Relaxed structures: Ag(111) on CaCO3(10−14) (calcite structure)

The metal film is strained to fit the substrate, and the learned potential PET-MAD placed it. DFT then relaxed the substrate's upper half and the film's two nearest planes, with the rest of the film rigid.

The substrate's slab alone (12 C, 12 Ca and 36 O atoms), relaxed in r2SCAN+rVV10:
60
Lattice="-6.8274 -4.2417 0 5.2706 -8.4835 0 0 0 28.0911" pbc="T T F"
O -0.38 -8.112 5.501
O 3.876 -7.35 5.5
O -3.015 -3.87 5.501
O 1.241 -3.108 5.5
O -3.488 -9.5 6.097
O 1.256 -9.523 6.095
O -6.123 -5.259 6.097
O -1.379 -5.281 6.095
C -2.728 -10.549 6.181
C 0.654 -8.376 6.18
C -5.363 -6.307 6.181
C -1.981 -4.134 6.18
Ca 3.62 -9.492 6.256
Ca -2.414 -7.395 6.257
Ca 0.985 -5.25 6.256
Ca -5.049 -3.153 6.257
O -1.699 -10.497 6.98
O 1.159 -7.477 6.979
O -4.334 -6.256 6.98
O -1.476 -3.235 6.979
O 3.626 -8.748 8.45
O 0.991 -4.506 8.45
O -1.745 -7.721 8.451
O -4.381 -3.479 8.451
Ca -1.796 -9.934 9.227
O 0.55 -9.902 9.227
Ca 1.618 -7.813 9.227
C -1.407 -6.753 9.227
Ca -4.431 -5.693 9.227
O -2.085 -5.661 9.227
O 2.686 -5.724 9.227
C 2.007 -4.632 9.227
Ca -1.017 -3.572 9.227
C -4.042 -2.511 9.227
O 0.05 -1.483 9.227
C -0.628 -0.39 9.227
O -1.828 -12.152 10.003
O -4.495 -7.907 10.007
O -0.384 -6.859 10.001
O -3.028 -2.649 10.002
O 2.256 -8.215 11.433
O -1.836 -9.236 11.453
O -4.538 -5.424 11.514
O -0.863 -3.766 11.524
C -0.769 -9.225 12.205
Ca -3.804 -8.19 12.167
C 2.709 -7.261 12.2
O 2.063 -6.131 12.225
Ca -0.304 -6.018 12.207
Ca -6.312 -3.965 12.215
Ca -2.93 -1.953 12.181
O -0.045 -10.303 12.255
C -3.569 -5.16 12.353
C -0.144 -3.05 12.353
O -2.674 -6.071 12.548
O -0.524 -1.845 12.588
O -0.467 -8.195 12.872
O 3.744 -7.444 12.905
O 0.853 -3.604 12.916
O -3.584 -4.044 12.963

The substrate's slab alone (12 C, 12 Ca and 36 O atoms), relaxed in r2SCAN+rVV10:
60
Lattice="-6.8274 -4.2417 0 5.2706 -8.4835 0 0 0 28.0911" pbc="T T F"
O -0.38 -8.112 5.501
O 3.876 -7.35 5.5
O -3.015 -3.87 5.501
O 1.241 -3.108 5.5
O -3.488 -9.5 6.097
O 1.256 -9.523 6.095
O -6.123 -5.259 6.097
O -1.379 -5.281 6.095
C -2.728 -10.549 6.181
C 0.654 -8.376 6.18
C -5.363 -6.307 6.181
C -1.981 -4.134 6.18
Ca 3.62 -9.492 6.256
Ca -2.414 -7.395 6.257
Ca 0.985 -5.25 6.256
Ca -5.049 -3.153 6.257
O -1.699 -10.497 6.98
O 1.159 -7.477 6.979
O -4.334 -6.256 6.98
O -1.476 -3.235 6.979
O 3.626 -8.748 8.45
O 0.991 -4.506 8.45
O -1.745 -7.721 8.451
O -4.381 -3.479 8.451
Ca -1.796 -9.934 9.227
O 0.55 -9.902 9.227
Ca 1.618 -7.813 9.227
C -1.407 -6.753 9.227
Ca -4.431 -5.693 9.227
O -2.085 -5.661 9.227
O 2.686 -5.724 9.227
C 2.007 -4.632 9.227
Ca -1.017 -3.572 9.227
C -4.042 -2.511 9.227
O 0.05 -1.483 9.227
C -0.628 -0.39 9.227
O -1.847 -12.148 10.005
O -4.482 -7.907 10.005
O -0.389 -6.879 10.004
O -3.024 -2.637 10.004
O -1.884 -9.367 11.474
O 2.095 -8.16 11.468
O -4.519 -5.125 11.474
O -0.54 -3.918 11.468
Ca -1.18 -12.484 12.196
Ca -3.816 -8.242 12.196
Ca -0.382 -6.143 12.198
Ca -3.017 -1.901 12.198
C -0.853 -9.327 12.272
C 2.587 -7.261 12.274
C -3.489 -5.085 12.272
C -0.048 -3.02 12.274
O -0.101 -10.383 12.351
O -2.736 -6.141 12.351
O 1.981 -6.115 12.354
O -0.654 -1.874 12.354
O -0.617 -8.289 12.955
O 3.614 -7.523 12.965
O -3.252 -4.047 12.955
O 0.979 -3.281 12.965

The strained film alone (44 Ag atoms), relaxed in r2SCAN+rVV10:
44
Lattice="-6.8274 -4.2417 0 5.2706 -8.4835 0 0 0 28.0911" pbc="T T F"
Ag -0.032 -11.681 15.302
Ag -2.09 -9.753 15.302
Ag 0.872 -8.982 15.302
Ag 3.833 -8.21 15.302
Ag -4.148 -7.825 15.302
Ag -1.187 -7.054 15.302
Ag 1.775 -6.282 15.302
Ag -3.245 -5.126 15.302
Ag -0.283 -4.354 15.302
Ag -2.341 -2.426 15.302
Ag 0.621 -1.655 15.302
Ag -0.442 -9.991 17.623
Ag 2.52 -9.22 17.623
Ag -2.5 -8.063 17.623
Ag 0.462 -7.292 17.623
Ag 3.423 -6.521 17.623
Ag -4.558 -6.135 17.623
Ag -1.597 -5.364 17.623
Ag 1.365 -4.593 17.623
Ag -6.617 -4.207 17.623
Ag -3.655 -3.436 17.623
Ag -0.693 -2.665 17.623
Ag -1.745 -11.01 19.929
Ag 1.217 -10.239 19.929
Ag -3.803 -9.082 19.929
Ag -0.841 -8.311 19.929
Ag 2.121 -7.539 19.929
Ag -2.899 -6.382 19.929
Ag 0.062 -5.611 19.929
Ag -4.958 -4.454 19.929
Ag -1.996 -3.683 19.929
Ag 0.966 -2.912 19.929
Ag -1.092 -0.984 19.929
Ag -0.072 -11.395 22.282
Ag -2.13 -9.467 22.282
Ag 0.832 -8.696 22.282
Ag 3.794 -7.925 22.282
Ag -4.188 -7.539 22.282
Ag -1.226 -6.768 22.282
Ag 1.736 -5.997 22.282
Ag -3.284 -4.84 22.282
Ag -0.322 -4.069 22.282
Ag -2.38 -2.141 22.282
Ag 0.581 -1.369 22.282
